Relaxed structures from a DFT study of the aqueous oxidation of the Si-Ge bond of SiH(GeH3)(SiH3)-GeH3 (a cluster model of SiGe) by H2O2; 3 further explicit waters

They can include metastable forms and fragments. Learned potentials proposed many of the starting structures.

The reactants' complex (2 Ge, 18 H, 5 O and 2 Si atoms, singlet), relaxed in B3LYP-D4 in a continuum of water:
27
pbc="F F F"
Si 3.013 2.269 0.353
Si 1.383 0.643 -0.084
Ge 1.161 0.318 -2.443
Ge 2.016 -1.428 0.937
O -2.393 1.008 -1.484
O -3.123 -0.208 -1.754
O -2.778 1.261 1.172
O -1.565 -2.074 -0.609
O -1.605 -1.12 2.007
H 4.313 1.84 -0.227
H 2.643 3.579 -0.248
H 3.198 2.464 1.817
H 0.083 1.087 0.484
H 0.606 1.576 -3.143
H 2.545 0.003 -3.052
H 0.226 -0.868 -2.753
H 1.336 -2.623 0.238
H 3.543 -1.629 0.852
H 1.609 -1.45 2.428
H -2.566 1.155 -0.513
H -2.519 -0.914 -1.388
H -3.713 1.241 1.428
H -2.393 0.432 1.539
H -0.653 -2.08 -0.937
H -1.499 -1.784 0.33
H -2.127 -1.674 2.608
H -0.741 -1.025 2.441

The products' complex (2 Ge, 18 H, 5 O and 2 Si atoms, singlet), relaxed in B3LYP-D4 in a continuum of water:
27
pbc="F F F"
Si 1.41 1.558 2.599
Si -0.107 -0.192 2.197
Ge 1.08 -2.242 1.824
Ge -2.363 -0.722 0.01
O 1.948 0.17 -1.461
O -1.044 0.201 0.885
O -1.274 1.544 -3.187
O 0.083 2.094 -0.807
O 0.053 -0.876 -3.161
H 2.12 1.287 3.878
H 2.419 1.644 1.511
H 0.717 2.87 2.708
H -0.975 -0.374 3.397
H 2.035 -2.115 0.616
H 1.933 -2.606 3.058
H 0.124 -3.421 1.54
H -3.335 -1.21 1.094
H -2.971 0.317 -0.936
H -1.672 -1.88 -0.722
H 2.059 -0.402 -0.685
H -0.394 1.504 -0.183
H -2.2 1.391 -2.944
H -0.873 0.641 -3.236
H 1.359 0.906 -1.158
H -0.427 2.011 -1.646
H -0.474 -1.51 -2.651
H 0.77 -0.59 -2.541

An intermediate (2 Ge, 18 H, 5 O and 2 Si atoms, singlet), relaxed in B3LYP-D4 in a continuum of water:
27
pbc="F F F"
Si 0.638 -2.421 1.307
Si -0.445 -0.346 1.293
Ge -0.122 -0.088 3.804
Ge 0.881 1.613 0.849
O -1.707 -1.442 -1.003
O -0.784 -0.381 -0.627
O -1.481 1.713 -2.121
O 1.241 -0.645 -2.339
O 0.486 1.359 -3.618
H 2.013 -2.245 1.856
H 0.779 -3.084 -0.021
H -0.058 -3.385 2.207
H -1.926 -0.303 1.485
H -0.649 1.267 4.389
H -0.901 -1.143 4.662
H 1.324 -0.168 4.398
H 1.241 1.909 -0.626
H 0.171 2.876 1.396
H 2.214 1.493 1.624
H -2.564 -1.103 -0.685
H -1.305 0.946 -1.501
H -2.327 1.52 -2.555
H -0.375 1.588 -3.041
H 1.14 -1.476 -2.828
H 0.508 -0.636 -1.655
H 1.124 2.087 -3.509
H 0.884 0.498 -3.142
